Relaxed structures: BaAlSnH

Superlattices of BaAlSnH and BaGaSnH were built with (0001) interfaces. Each has n planes of Al and then n of Ga, and n was varied. Indices refer to the conventional cell of the ordered crystal (P3m1). Each stands free: its atoms and lattice relaxed, so the two kinds of layer share one in-plane lattice. The two pure crystals are given unstrained, in the same structure.

BaAlSnH (P3m1), relaxed in PBEsol (GPAW):
{"group": "P3m1", "cell": {"a": 4.574, "c": 5.181}, "sites": [["Al", "1b", "1/3", "2/3", 0.4382], ["Ba", "1a", 0, 0, 0.0027], ["H", "1b", "1/3", "2/3", 0.1017], ["Sn", "1c", "2/3", "1/3", 0.5451]]}

Ba2AlGaSn2H2 (P3m1), 1 + 1 superlattice, relaxed in PBEsol (GPAW):
{"group": "P3m1", "cell": {"a": 4.557, "c": 10.388}, "sites": [["Al", "1b", "1/3", "2/3", 0.7214], ["Ba", "1a", 0, 0, 0.0033], ["Ba", "1a", 0, 0, 0.504], ["Ga", "1b", "1/3", "2/3", 0.2134], ["H", "1b", "1/3", "2/3", 0.0428], ["H", "1b", "1/3", "2/3", 0.5535], ["Sn", "1c", "2/3", "1/3", 0.2747], ["Sn", "1c", "2/3", "1/3", 0.7744]]}

Ba2AlGaSn2H2 (P3m1), 1 + 1 superlattice, relaxed in r2SCAN (VASP):
{"group": "P3m1", "cell": {"a": 4.578, "c": 10.728}, "sites": [["Al", "1b", "1/3", "2/3", 0.7179], ["Ba", "1a", 0, 0, 0.0019], ["Ba", "1a", 0, 0, 0.5014], ["Ga", "1b", "1/3", "2/3", 0.2113], ["H", "1b", "1/3", "2/3", 0.0515], ["H", "1b", "1/3", "2/3", 0.5576], ["Sn", "1c", "2/3", "1/3", 0.2733], ["Sn", "1c", "2/3", "1/3", 0.7727]]}

Ba2AlGaSn2H2 (P3m1), 2 + 2 superlattice, relaxed in HSE06 (VASP):
{"group": "P3m1", "cell": {"a": 4.574, "c": 21.404}, "sites": [["Al", "1b", "1/3", "2/3", 0.609], ["Al", "1b", "1/3", "2/3", 0.8589], ["Ba", "1a", 0, 0, 0.001], ["Ba", "1a", 0, 0, 0.2511], ["Ba", "1a", 0, 0, 0.5015], ["Ba", "1a", 0, 0, 0.7514], ["Ga", "1b", "1/3", "2/3", 0.1056], ["Ga", "1b", "1/3", "2/3", 0.3557], ["H", "1b", "1/3", "2/3", 0.025], ["H", "1b", "1/3", "2/3", 0.2751], ["H", "1b", "1/3", "2/3", 0.5284], ["H", "1b", "1/3", "2/3", 0.7782], ["Sn", "1c", "2/3", "1/3", 0.1366], ["Sn", "1c", "2/3", "1/3", 0.3869], ["Sn", "1c", "2/3", "1/3", 0.6367], ["Sn", "1c", "2/3", "1/3", 0.8865]]}

Ba2AlGaSn2H2 (P3m1), 2 + 2 superlattice, relaxed in PBEsol (GPAW):
{"group": "P3m1", "cell": {"a": 4.558, "c": 20.78}, "sites": [["Al", "1b", "1/3", "2/3", 0.6107], ["Al", "1b", "1/3", "2/3", 0.8609], ["Ba", "1a", 0, 0, 0.0016], ["Ba", "1a", 0, 0, 0.2515], ["Ba", "1a", 0, 0, 0.502], ["Ba", "1a", 0, 0, 0.7522], ["Ga", "1b", "1/3", "2/3", 0.1065], ["Ga", "1b", "1/3", "2/3", 0.3567], ["H", "1b", "1/3", "2/3", 0.0212], ["H", "1b", "1/3", "2/3", 0.2715], ["H", "1b", "1/3", "2/3", 0.5268], ["H", "1b", "1/3", "2/3", 0.7769], ["Sn", "1c", "2/3", "1/3", 0.137], ["Sn", "1c", "2/3", "1/3", 0.3875], ["Sn", "1c", "2/3", "1/3", 0.6376], ["Sn", "1c", "2/3", "1/3", 0.8872]]}

Ba2AlGaSn2H2 (P3m1), 2 + 2 superlattice, relaxed in r2SCAN (VASP):
{"group": "P3m1", "cell": {"a": 4.578, "c": 21.461}, "sites": [["Al", "1b", "1/3", "2/3", 0.6089], ["Al", "1b", "1/3", "2/3", 0.8593], ["Ba", "1a", 0, 0, 0.001], ["Ba", "1a", 0, 0, 0.2507], ["Ba", "1a", 0, 0, 0.5006], ["Ba", "1a", 0, 0, 0.7509], ["Ga", "1b", "1/3", "2/3", 0.1056], ["Ga", "1b", "1/3", "2/3", 0.3554], ["H", "1b", "1/3", "2/3", 0.0257], ["H", "1b", "1/3", "2/3", 0.2755], ["H", "1b", "1/3", "2/3", 0.5288], ["H", "1b", "1/3", "2/3", 0.7792], ["Sn", "1c", "2/3", "1/3", 0.1366], ["Sn", "1c", "2/3", "1/3", 0.3866], ["Sn", "1c", "2/3", "1/3", 0.6363], ["Sn", "1c", "2/3", "1/3", 0.8865]]}

BaGaSnH (P3m1), relaxed in HSE06 (VASP):
{"group": "P3m1", "cell": {"a": 4.56, "c": 5.373}, "sites": [["Ba", "1a", 0, 0, 0.0089], ["Ga", "1b", "1/3", "2/3", 0.4253], ["H", "1b", "1/3", "2/3", 0.1036], ["Sn", "1c", "2/3", "1/3", 0.5498]]}

BaGaSnH (P3m1), relaxed in PBEsol (GPAW):
{"group": "P3m1", "cell": {"a": 4.534, "c": 5.235}, "sites": [["Ba", "1a", 0, 0, 0.0121], ["Ga", "1b", "1/3", "2/3", 0.4306], ["H", "1b", "1/3", "2/3", 0.0915], ["Sn", "1c", "2/3", "1/3", 0.5535]]}
